Relaxed structures: amorphous SiO2/HfO2 with an oxide layer of 75% Zr and 25% Ba

Each slab has the added oxide between SiO2 below and HfO2 above. Learned potentials melted, quenched and relaxed it. DFT then relaxed only its middle, for up to 12 steps.

A slab (Ba2Hf24O110Si24Zr6), relaxed in r2SCAN:
166
Lattice="10.5 0 0 0 10.5 0 0 0 29" pbc="T T F"
O 3.78 10.468 5.101
O 1.109 0.936 5.179
O 9.047 0.356 5.39
O 6.567 9.819 5.36
O 8.426 7.992 5.518
Si 2.573 0.771 5.86
Si 8.095 9.594 5.892
Si 10.237 1.318 6.014
O 10.096 2.97 6.025
O 6.473 6.124 6.016
Si 5.128 10.182 6.025
O 3.135 2.263 6.199
O 8.878 5.301 6.264
Si 7.968 6.648 6.374
O 5.051 3.951 6.544
O 5.435 1.147 6.707
O 4.681 8.892 6.91
Si 4.541 2.48 6.995
Si 9.962 4.317 6.987
Si 5.628 5.337 7.167
O 0.673 5.413 7.266
O 2.347 10.496 7.296
O 8.275 9.634 7.505
O 10.433 0.871 7.569
O 2.32 7.533 7.685
O 4.578 6.407 7.775
O 7.896 7.128 7.943
Si 3.906 7.888 7.924
O 10.276 7.886 8.148
Si 0.96 6.769 8.16
Si 1.273 0.52 8.4
O 9.624 3.639 8.434
O 6.603 4.826 8.366
Si 8.754 8.41 8.456
O 4.354 2.448 8.601
O 1.817 1.938 9.037
O 4.339 8.352 9.355
Si 3.097 2.777 9.587
O 1.123 6.385 9.695
O 1.176 9.98 9.657
O 2.782 4.371 9.778
Si 6.932 5.16 9.929
O 8.234 8.732 9.953
Si 9.54 3.702 10.056
O 8.485 4.903 10.279
O 6.605 6.677 10.337
O 4.723 0.254 10.375
Si 1.616 5.159 10.597
Si 4.493 9.2 10.664
O 9.146 2.339 10.845
O 0.42 4.111 10.787
O 6.081 4.242 10.964
Si 7.255 7.989 11.04
O 3.488 2.358 11.093
Si 1.542 9.585 11.212
O 3.062 8.978 11.384
O 5.802 8.708 11.488
Si 4.535 1.26 11.63
O 0.625 8.358 11.745
O 5.938 1.873 12.047
O 1.918 5.889 12.025
O 1.424 0.437 12.126
Si 6.306 3.429 12.356
O 8.039 7.734 12.373
Si 8.955 2.153 12.483
Si 1.049 7.135 12.772
O 3.874 0.505 12.913
O 8.586 0.625 12.9
O 7.843 3.315 12.851
Si 2.364 1.007 13.396
O 10.229 2.354 13.49
O 5.277 3.977 13.472
O 10.293 6.498 13.545
Ba 4.82 7.017 13.552
O 2.639 2.521 13.85
O 2.174 7.718 13.781
Zr 8.513 7.568 14.342
Zr 9.885 0.395 14.437
O 7.078 6.083 14.431
O 1.652 0.239 14.65
O 6.937 8.88 14.669
O 10.257 8.908 14.848
Ba 0.74 4.315 14.901
Zr 4.456 2.9 15.032
O 4.969 1.006 15.516
Hf 1.801 8.735 15.505
O 4.035 8.568 15.636
O 8.981 0.776 16.046
Zr 5.759 9.74 15.972
O 3.103 3.908 16.125
O 8.824 4.242 16.169
Zr 7.103 5.303 16.235
O 5.665 3.925 16.312
O 8.505 7.065 16.371
O 2.013 7.092 16.526
O 5.562 6.524 17.431
O 2.151 9.591 17.495
O 7.155 9.843 17.513
Hf 3.61 7.53 17.674
O 2.412 2.075 17.894
O 10.319 2.182 17.854
O 4.771 9.325 17.937
Hf 3.672 3.722 18.035
O 0.028 5.648 18.035
O 9.887 9.133 18.04
Zr 8.843 0.549 18.092
O 4.888 2.011 18.052
Hf 9.256 3.882 18.084
Hf 9.109 7.229 18.248
Hf 3.508 0.456 18.349
O 7.795 2.505 18.363
O 7.803 5.34 18.429
O 3.301 5.679 18.446
Hf 6.085 6.005 19.347
O 2.285 7.703 19.329
O 7.5 7.643 19.405
Hf 0.955 9.246 19.387
Hf 6.281 9.288 19.39
Hf 6.247 2.08 19.495
Hf 1.06 2.179 19.465
Hf 1.435 5.795 19.493
O 2.258 3.873 19.605
O 7.479 0.409 19.736
O 5.304 4.048 19.692
O 2.209 0.383 19.822
O 10.188 0.505 19.847
O 10.197 3.867 19.945
O 10.356 7.432 19.941
O 4.965 7.58 19.909
O 4.926 0.424 19.955
O 0.907 2.235 21.564
O 6.16 2.235 21.57
O 0.91 5.731 21.562
O 6.159 5.737 21.57
O 0.909 9.232 21.564
O 6.162 9.232 21.568
O 3.634 2.238 21.766
O 8.88 2.236 21.758
O 3.632 5.739 21.764
O 8.882 5.739 21.757
O 3.632 9.239 21.766
O 8.884 9.236 21.758
Hf 9.997 0.488 22.046
Hf 9.996 3.987 22.044
Hf 9.998 7.487 22.045
Hf 4.748 0.488 22.057
Hf 4.748 3.989 22.055
Hf 4.746 7.49 22.056
Hf 2.161 2.236 23.15
Hf 7.414 2.235 23.152
Hf 2.16 5.735 23.15
Hf 7.415 5.737 23.151
Hf 2.159 9.236 23.152
Hf 7.416 9.233 23.152
O 0.868 0.486 23.519
O 6.122 0.486 23.527
O 0.867 3.987 23.518
O 6.12 3.989 23.527
O 0.867 7.487 23.519
O 6.12 7.491 23.526
O 3.308 0.487 23.581
O 8.563 0.485 23.573
O 3.308 3.987 23.578
O 8.561 3.987 23.57
O 3.306 7.487 23.579
O 8.563 7.485 23.575

A slab (Ba2Hf24O110Si24Zr6), relaxed in r2SCAN:
166
Lattice="10.5 0 0 0 10.5 0 0 0 29" pbc="T T F"
O 0.8 4.905 5.077
O 2.121 7.28 5.061
O 0.813 2.128 5.422
O 10.127 7.461 5.432
O 3.674 9.359 5.366
O 4.831 1.484 5.47
O 3.021 3.514 5.538
Si 0.868 6.426 5.644
O 6.137 9.443 5.701
Si 1.425 3.586 5.825
O 0.05 10.174 5.835
Si 4.831 10.38 5.944
Si 3.241 7.932 6.033
Si 4.372 2.923 6.226
O 5.405 4.219 6.211
O 4.287 6.705 6.217
Si 9.913 8.779 6.385
O 6.742 6.724 6.454
Si 0.687 0.964 6.572
O 8.355 8.876 6.615
Si 6.857 8.357 6.697
Si 5.452 5.758 6.824
O 2.126 0.716 7.315
O 1.055 6.288 7.263
O 1.073 3.748 7.401
O 4.603 10.493 7.537
O 2.691 8.242 7.55
O 10.264 1.556 7.796
O 4.023 2.496 7.769
O 0.096 8.623 7.848
Si 3.498 0.993 8.167
Si 1.317 7.613 8.153
O 6.269 8.581 8.183
O 5.309 5.519 8.431
Si 0.381 2.865 8.555
O 9.62 3.694 9.111
O 6.783 0.514 9.185
O 7.008 3.247 9.392
Si 6.621 9.423 9.505
O 3.479 0.723 9.732
O 1.283 7.157 9.676
O 1.406 2.713 9.793
Si 5.069 5.716 10.037
O 8.049 8.847 10.049
Si 6.77 1.796 10.142
Si 8.454 3.409 10.151
O 3.655 6.436 10.375
O 5.377 9.4 10.543
O 2.8 8.932 10.614
O 8.309 1.881 10.815
O 6.239 6.573 10.791
Si 2.428 7.386 10.787
Si 3.912 10.073 10.811
O 4.939 4.342 10.862
O 5.514 1.883 11.155
O 8.564 4.496 11.307
Si 1.396 3.143 11.373
O 9.596 6.866 11.369
Si 8.813 8.301 11.373
O 0.723 4.646 11.615
O 9.97 9.389 11.791
O 2.948 3.088 11.901
Si 4.632 3.106 11.861
Si 9.773 5.351 11.969
O 0.409 2.143 12.143
O 3.71 0.17 12.264
O 1.836 7.165 12.274
Si 6.397 7.045 12.369
O 7.597 8.17 12.45
Zr 9.85 0.648 12.903
O 5.084 7.569 13.08
O 6.917 5.794 13.277
O 5.099 3.316 13.375
O 8.182 1.406 13.474
Zr 0.952 8.573 13.523
O 9.499 5.368 13.572
O 1.218 0.153 13.736
Ba 3.599 5.741 13.879
Hf 3.342 0.229 14.185
O 2.87 8.778 14.274
O 9.576 9.242 14.314
O 5.241 0.77 14.374
Si 8.044 5.418 14.406
Zr 6.751 2.098 14.623
O 7.596 3.997 15.019
O 0.869 7.454 15.22
Ba 6.043 8.765 15.435
O 8.177 6.642 15.499
O 7.421 0.894 16.04
Zr 9.58 8.278 16.077
O 3.909 6.897 16.219
O 3.65 10.2 16.172
Zr 2.459 8.459 16.378
O 0.598 9.56 16.691
O 8.61 9.251 17.599
O 2.397 1.665 17.849
O 9.519 6.936 17.827
O 5.706 1.779 17.864
O 2.371 4.58 17.938
O 5.857 4.553 17.88
O 6.046 7.027 17.874
O 2.023 7.084 17.889
O 5.813 9.715 17.933
Zr 7.516 0.597 18.009
O 9.493 1.409 17.99
O 9.405 4.414 18.021
Hf 4.209 5.863 18.032
Hf 0.786 0.498 18.234
O 2.525 9.581 18.221
Hf 4.15 0.493 18.273
Hf 7.631 5.714 18.253
Hf 0.59 5.671 18.416
Hf 2.427 3.128 19.431
Hf 5.808 3.149 19.419
Hf 9.401 2.962 19.46
O 4.092 7.232 19.508
Hf 5.918 8.394 19.463
Hf 9.269 8.357 19.463
O 7.583 2.021 19.554
Hf 2.277 8.211 19.62
O 0.708 1.972 19.729
O 4.088 1.971 19.746
O 7.686 7.136 19.721
O 0.488 9.704 19.812
O 4.132 4.526 19.863
O 7.567 4.511 19.886
O 0.517 7.123 19.877
O 7.633 9.723 19.918
O 0.649 4.442 19.967
O 4.247 9.758 19.98
O 2.367 3.342 21.586
O 5.864 3.344 21.588
O 9.366 3.339 21.59
O 2.366 8.591 21.602
O 5.865 8.592 21.602
O 9.365 8.588 21.6
O 2.367 0.617 21.789
O 5.869 0.617 21.791
O 9.367 0.611 21.794
O 2.366 5.869 21.786
O 5.872 5.869 21.791
O 9.369 5.867 21.787
Hf 0.617 4.754 22.072
Hf 4.117 4.757 22.072
Hf 7.619 4.754 22.075
Hf 0.618 10.002 22.085
Hf 4.117 10.004 22.085
Hf 7.616 10.002 22.087
Hf 2.368 2.093 23.171
Hf 5.868 2.092 23.172
Hf 9.368 2.088 23.174
Hf 2.368 7.335 23.181
Hf 5.869 7.338 23.183
Hf 9.369 7.335 23.181
O 0.62 3.383 23.542
O 4.114 3.385 23.542
O 7.613 3.381 23.544
O 0.618 0.944 23.603
O 4.118 0.946 23.602
O 7.618 0.943 23.607
O 0.617 6.189 23.602
O 4.117 6.19 23.601
O 7.623 6.188 23.605
O 0.618 8.63 23.557
O 4.116 8.63 23.557
O 7.613 8.629 23.558

A slab (Ba2Hf24O110Si24Zr6), relaxed in r2SCAN:
166
Lattice="10.5 0 0 0 10.5 0 0 0 29" pbc="T T F"
O 8.537 1.519 5.076
O 7.627 9.33 5.113
O 7.318 6.586 5.178
O 9.685 7.836 5.308
O 0.241 3.421 5.419
O 8.149 4.062 5.351
O 1.026 5.926 5.582
Si 9.214 2.897 5.735
O 5.529 4.662 5.723
Si 8.112 7.9 5.743
Si 7.677 0.293 5.807
Si 7.079 5.138 5.913
O 2.837 4.144 5.97
O 6.146 0.677 6.24
Si 1.261 4.443 6.22
Si 0.442 7.311 6.161
O 1.574 8.473 6.427
Si 4.309 4.074 6.649
O 4.557 2.524 6.961
O 8.451 0.153 7.225
O 9.367 2.627 7.333
O 7.882 7.853 7.364
O 7.405 5.312 7.505
Si 5.653 1.527 7.56
O 10.353 6.924 7.612
O 3.285 7.091 7.725
O 0.984 4.418 7.84
Si 2.449 8.462 7.81
Si 8.473 1.536 8.093
O 4.376 4.827 8.083
O 7.002 2.208 8.163
O 3.362 9.729 8.158
Si 7.291 6.694 8.353
O 5.745 7.101 8.501
Si 4.351 6.326 8.659
O 5.282 0.621 8.826
Si 0.169 7.427 9.142
O 1.447 8.449 9.058
Si 3.936 0.012 9.433
Si 0.939 4.545 9.434
O 9.075 1.121 9.559
O 2.269 3.773 9.842
O 0.977 6.118 9.798
O 7.765 6.392 9.834
O 3.132 1.302 10.015
O 9.715 8.046 10.193
O 4.097 6.109 10.268
O 10.195 4.034 10.416
O 4.112 9.385 10.565
Si 3.126 2.76 10.737
Si 9.51 0.416 10.946
O 4.589 3.494 10.876
O 0.554 10.392 11.047
Si 4.718 5.05 11.353
Si 7.56 6.439 11.425
O 8.361 10.031 11.626
O 6.249 5.455 11.747
Si 10.04 4.701 11.906
O 8.997 5.933 11.985
Ba 1.422 7.892 11.959
O 9.735 1.579 12.119
O 2.351 2.633 12.144
O 7.192 7.791 12.217
Si 4.361 9.505 12.196
O 1.066 5.103 12.362
O 5.862 10.081 12.362
Zr 1.455 0.831 12.614
Si 7.287 9.374 12.624
O 3.266 0.093 12.669
O 3.761 5.116 12.697
O 4.063 8.111 12.886
O 9.478 3.855 13.148
Si 2.301 4.902 13.419
Si 9.553 2.312 13.558
O 0.974 9.754 13.9
O 0.536 1.981 14.181
O 7.57 9.523 14.208
O 2.115 6.311 14.274
O 8.281 1.966 14.422
O 2.304 3.883 14.68
Ba 4.842 6.676 14.752
O 6.631 4.458 15.345
O 5.514 1.32 15.745
Zr 1.077 9.669 15.843
Hf 1.64 2.383 15.992
Zr 7.123 2.513 15.95
O 2.795 0.402 16.143
Zr 1.462 5.739 16.16
O 6.974 7.541 16.171
O 9.547 9.041 16.238
Hf 7.594 9.461 16.176
O 9.694 6.196 16.267
O 0.289 0.976 16.534
Zr 7.71 5.679 16.499
O 1.364 7.773 16.521
O 0.637 3.914 16.733
O 8.082 0.852 16.933
O 3.307 5.48 16.993
O 8.342 3.719 17.186
Hf 4.425 0.904 17.312
O 3.131 2.67 17.464
O 5.809 9.891 17.767
O 6.039 5.497 17.935
Zr 10.029 7.701 17.862
O 5.71 2.574 18.015
Hf 9.661 0.53 18.241
Hf 4.375 4.243 18.187
O 0.645 9.522 18.209
O 0.739 5.945 18.254
Hf 9.837 4.322 18.473
O 8.465 9.093 18.506
O 0.052 2.387 18.643
O 8.589 6.251 18.555
O 2.925 0.669 19.206
O 8.163 0.921 19.61
O 2.96 4.274 19.608
O 3.003 7.773 19.603
Hf 6.78 9.635 19.553
Hf 1.742 2.353 19.714
Hf 6.904 2.464 19.735
Hf 6.954 5.834 19.696
O 8.192 4.052 19.797
Hf 1.939 6.122 19.832
Hf 1.909 9.454 19.776
O 5.602 4.244 20.146
O 0.453 7.716 20.148
O 6.18 7.731 20.077
O 0.557 0.638 20.25
O 5.675 0.771 20.202
O 0.501 4.283 20.226
O 1.637 2.471 21.834
O 6.885 2.476 21.814
O 1.636 5.976 21.837
O 6.883 5.98 21.816
O 1.637 9.478 21.836
O 6.882 9.486 21.812
O 4.356 2.478 22.018
O 9.61 2.473 22.022
O 4.353 5.979 22.014
O 9.61 5.976 22.024
O 4.353 9.479 22.016
O 9.609 9.475 22.02
Hf 0.227 0.724 22.317
Hf 5.473 0.729 22.297
Hf 0.225 4.224 22.319
Hf 5.471 4.229 22.297
Hf 0.226 7.727 22.319
Hf 5.47 7.731 22.295
Hf 2.892 2.475 23.416
Hf 8.133 2.474 23.403
Hf 2.892 5.977 23.417
Hf 8.133 5.977 23.404
Hf 2.892 9.477 23.417
Hf 8.133 9.478 23.401
O 1.597 0.728 23.794
O 4.041 0.726 23.834
O 6.84 0.733 23.773
O 9.283 0.723 23.835
O 1.595 4.226 23.793
O 4.039 4.228 23.832
O 6.84 4.231 23.77
O 9.279 4.224 23.834
O 1.596 7.728 23.794
O 4.04 7.727 23.833
O 6.84 7.736 23.766
O 9.28 7.727 23.837

A slab (Ba2Hf24O110Si24Zr6), relaxed in r2SCAN:
166
Lattice="10.5 0 0 0 10.5 0 0 0 29" pbc="T T F"
O 0.289 7.352 5.253
O 8.168 8.371 5.252
O 7.539 0.433 5.411
O 5.524 9.154 5.383
O 8.546 5.795 5.461
O 2.95 8.216 5.458
O 7.878 3.098 5.787
Si 9.219 7.242 5.786
Si 7.068 9.426 5.853
O 3.415 0.221 6.113
Si 4.06 9.236 6.112
O 9.895 1.526 6.18
O 10.325 4.081 6.158
Si 1.636 7.568 6.179
Si 8.265 1.59 6.288
O 1.94 2.366 6.306
Si 8.732 4.411 6.279
Si 0.412 2.685 6.723
O 2.099 6.208 6.952
Si 2.875 1.327 7.157
O 9.375 7.399 7.403
O 1.203 8.597 7.369
O 7.112 9.356 7.485
O 4.313 8.902 7.664
O 4.19 2.051 7.803
O 8.316 4.594 7.823
O 7.849 1.303 7.867
O 9.588 9.929 8.117
Si 10.303 8.498 8.167
O 1.874 0.763 8.347
O 0.317 2.795 8.352
O 5.764 4.244 8.352
O 3.12 4.274 8.377
Si 2.657 5.803 8.427
Si 8.041 10.284 8.453
Si 4.426 3.384 8.706
O 3.954 6.67 8.883
Si 7.226 4.386 9.025
Si 4.367 8.201 9.125
Si 0.991 1.74 9.351
O 1.565 5.873 9.577
O 0.068 8.043 9.688
O 5.813 8.262 9.857
O 7.451 3.086 9.974
O 7.655 10.069 10
O 7.135 5.611 10.102
O 3.279 8.826 10.142
O 10.369 1.107 10.334
O 2.013 2.555 10.298
O 4.546 3.012 10.276
O 9.634 5.638 10.363
Si 0.424 6.599 10.397
Si 6.994 8.815 10.81
O 3.6 0.655 11.141
Si 3.384 2.235 11.057
Si 8.285 6.109 11.133
O 8.235 7.765 11.096
Si 7.198 2.664 11.514
Si 3.075 9.666 11.51
O 6.233 1.439 11.877
Si 9.932 1.359 11.899
O 0.72 6.956 11.922
O 1.539 9.631 11.951
O 8.745 2.465 12.078
O 6.514 9.091 12.305
O 0.708 2.036 12.635
O 3.302 2.828 12.597
O 6.576 3.74 12.602
Zr 10.445 8.694 12.594
O 9.456 10.479 12.568
O 8.349 5.686 12.676
O 3.957 9.053 12.724
Si 2.048 2.133 13.483
Si 5.399 9.252 13.466
Zr 5.53 2.137 13.73
O 2.713 0.726 13.883
Zr 8.129 4.253 14.142
O 5.681 0.183 14.165
O 0.139 8.283 14.457
O 5.358 8.078 14.574
O 7.083 2.619 14.818
O 9.779 3.527 14.801
O 1.855 2.845 14.903
Ba 2.746 7.515 15.373
O 5.131 5.495 15.508
O 7.975 8.207 15.495
O 4.421 2.473 15.569
O 0.609 5.86 15.612
O 8.011 5.598 15.769
Ba 8.073 0.411 15.922
Hf 2.855 0.89 15.875
Zr 6.391 7.067 16.004
Zr 9.669 7.301 16.007
Zr 0.695 3.99 16.168
O 1.46 10.007 16.218
O 4.217 10.102 16.407
Hf 4.755 4.02 16.746
O 2.726 4.715 16.96
O 2.016 1.858 17.453
O 6.561 3.419 17.589
O 9.75 3.643 17.63
O 9.962 8.653 17.587
O 6.114 8.414 17.672
O 9.588 6.216 17.821
O 6.447 0.815 17.925
O 9.748 1.038 17.857
O 6.271 5.922 17.854
Hf 8.064 4.846 18.029
O 2.792 7.22 18.045
Hf 0.76 10.297 18.045
Hf 4.961 10.082 18.204
O 2.843 10.214 18.723
O 4.111 3.6 18.803
Hf 2.701 5.212 18.911
Hf 2.748 2.054 19.333
Hf 6.496 2.242 19.323
Hf 9.798 2.397 19.335
Hf 9.973 7.442 19.348
O 1.46 3.677 19.4
Hf 6.029 7.239 19.376
O 8.1 3.699 19.64
Hf 2.733 8.34 19.637
O 0.8 8.966 19.672
O 4.669 1.181 19.808
O 8.01 6.604 19.796
O 4.734 8.79 19.789
O 0.934 1.139 19.882
O 8.115 1.196 19.939
O 4.388 6.148 19.907
O 1.119 6.355 19.878
O 2.793 2.276 21.54
O 6.289 2.272 21.538
O 9.792 2.27 21.538
O 2.785 7.524 21.534
O 6.292 7.521 21.536
O 9.794 7.521 21.536
O 2.79 4.997 21.729
O 6.292 4.996 21.73
O 9.792 4.993 21.725
O 2.792 10.249 21.731
O 6.291 10.246 21.728
O 9.792 10.245 21.727
Hf 1.042 0.866 22.021
Hf 4.542 0.866 22.022
Hf 8.042 0.863 22.02
Hf 1.04 6.115 22.018
Hf 4.541 6.113 22.017
Hf 8.043 6.112 22.018
Hf 2.791 3.53 23.122
Hf 6.291 3.528 23.121
Hf 9.792 3.529 23.12
Hf 2.79 8.778 23.118
Hf 6.291 8.778 23.118
Hf 9.792 8.777 23.119
O 1.042 2.238 23.494
O 4.542 2.238 23.495
O 8.041 2.237 23.49
O 1.039 4.679 23.547
O 4.541 4.68 23.547
O 8.043 4.679 23.548
O 1.041 7.487 23.492
O 4.537 7.488 23.485
O 8.043 7.487 23.488
O 1.04 9.929 23.548
O 4.542 9.928 23.547
O 8.04 9.928 23.547

A slab (Ba2Hf24O110Si24Zr6), relaxed in r2SCAN:
166
Lattice="10.5 0 0 0 10.5 0 0 0 29" pbc="T T F"
O 8.62 4.161 5.041
O 5.714 4.137 5.233
O 0.747 5.16 5.199
O 2.702 7.331 5.326
O 5.277 7.773 5.513
O 7.341 6.293 5.65
O 3.892 2.138 5.661
Si 7.195 4.681 5.711
O 3.81 9.864 5.838
Si 10.064 4.243 5.86
O 3.202 4.806 5.949
Si 2.022 5.938 5.916
Si 4.367 3.67 6.083
Si 3.845 8.242 6.08
O 0.061 2.708 6.21
O 7.486 8.92 6.299
Si 6.628 7.547 6.366
O 9.301 0.423 6.479
Si 3.911 0.792 6.619
Si 8.727 9.537 7.13
O 7.202 4.192 7.249
O 9.757 8.275 7.212
Si 9.943 1.676 7.334
O 9.688 4.899 7.312
O 1.394 6.51 7.298
O 2.667 0.768 7.629
O 5.21 1.019 7.615
O 4.679 3.568 7.673
O 3.847 7.892 7.684
O 6.277 7.185 7.933
Si 0.535 7.675 8.019
Si 8.517 4.153 8.169
O 8.979 2.593 8.285
O 1.433 8.998 8.262
O 0.371 0.977 8.465
Si 5.148 2.332 8.601
O 8.257 10.079 8.58
Si 1.675 0.043 8.666
Si 4.896 7.31 8.791
O 4.206 5.972 9.406
O 10.361 7.369 9.445
O 6.415 2.961 9.536
O 8.518 5.03 9.481
O 4.092 1.947 9.766
O 4.833 8.328 10.015
Si 7.928 9.346 10.028
O 7.708 7.653 10.119
O 2.053 0.066 10.238
O 6.532 10.099 10.435
O 1.644 6.023 10.484
Si 8.104 6.124 10.594
Si 3.238 5.718 10.743
O 3.024 4.101 10.762
Si 0.376 6.889 10.898
Si 3.824 2.804 11.121
Si 6.64 3.553 11.086
O 6.874 5.223 11.243
Si 5.42 9.201 11.216
O 8.934 9.659 11.245
O 9.469 6.266 11.525
Si 2.769 0.262 11.667
O 5.227 3.166 11.837
O 4.202 10.084 11.812
O 0.923 8.002 11.913
O 2.884 1.843 12.032
O 7.743 2.815 11.992
O 3.801 6.353 12.056
O 6.182 8.483 12.431
Ba 10.001 1.565 12.489
O 1.737 10.307 12.838
Zr 8.066 9.12 13.134
Si 0.993 8.879 13.255
O 7.614 0.423 13.619
O 10.027 9.354 13.686
Zr 7.053 2.349 14.101
Ba 5.126 6.464 14.084
O 5.839 3.866 14.427
O 7.836 7.567 14.393
O 1.851 8.243 14.445
O 8.762 3.093 14.621
O 0.625 2.612 15.07
O 3.676 2.399 15.434
Zr 2.074 1.39 15.75
Si 9.839 3.261 15.848
Zr 8.58 6.597 15.921
O 6.708 1.772 16.034
O 10.006 4.877 16.097
Hf 5.059 3.548 16.217
O 3.949 5.205 16.24
O 0.437 10.439 16.229
O 3.086 10.176 16.305
O 7.046 5.453 16.367
Hf 1.48 8.713 16.366
O 10.44 7.365 16.524
O 9.526 2.471 17.265
O 1.876 1.772 17.746
O 2.114 7.203 17.74
O 8.136 7.51 17.697
Hf 6.832 0.742 17.787
O 4.971 1.912 17.872
Hf 0.246 5.829 17.997
O 5.35 9.864 18.045
O 8.624 10.237 17.982
O 1.808 4.57 18.052
O 5.273 7.044 18.052
Hf 10.473 0.56 18.21
O 5.38 4.414 18.154
Zr 3.631 5.784 18.2
Zr 3.545 0.411 18.337
O 1.647 9.719 18.316
O 8.864 5.02 18.373
Hf 6.951 5.87 18.427
O 7.205 2.104 19.192
O 10.492 7.291 19.406
Hf 1.789 3.16 19.546
Hf 8.889 3.375 19.519
Hf 8.632 8.602 19.471
O 0.01 2.032 19.626
Hf 5.25 3.062 19.62
Hf 5.325 8.406 19.584
Hf 1.8 8.244 19.664
O 3.447 1.92 19.832
O 3.516 7.196 19.856
O 7.046 7.264 19.944
O 0.154 4.529 20.013
O 3.572 4.463 19.952
O 3.57 9.716 20.003
O 7.001 9.799 20.01
O 10.331 9.822 19.979
O 7.01 4.46 20.055
O 1.772 3.371 21.67
O 5.27 3.376 21.667
O 8.779 3.37 21.669
O 1.775 8.62 21.677
O 5.274 8.624 21.675
O 8.783 8.619 21.678
O 1.771 0.648 21.872
O 5.272 0.65 21.867
O 8.775 0.646 21.871
O 1.773 5.898 21.87
O 5.275 5.902 21.862
O 8.776 5.899 21.867
Hf 0.025 4.785 22.155
Hf 3.524 4.788 22.151
Hf 7.024 4.789 22.15
Hf 0.024 10.034 22.163
Hf 3.521 10.036 22.16
Hf 7.023 10.037 22.159
Hf 1.772 2.125 23.257
Hf 5.271 2.126 23.251
Hf 8.773 2.123 23.256
Hf 1.775 7.371 23.262
Hf 5.276 7.372 23.257
Hf 8.777 7.37 23.261
O 0.022 3.419 23.631
O 3.521 3.421 23.626
O 7.021 3.419 23.621
O 0.028 8.666 23.64
O 3.523 8.668 23.634
O 7.026 8.668 23.631
O 0.021 0.977 23.686
O 3.523 0.98 23.682
O 7.021 0.979 23.68
O 0.024 6.224 23.683
O 3.528 6.225 23.679
O 7.025 6.226 23.678
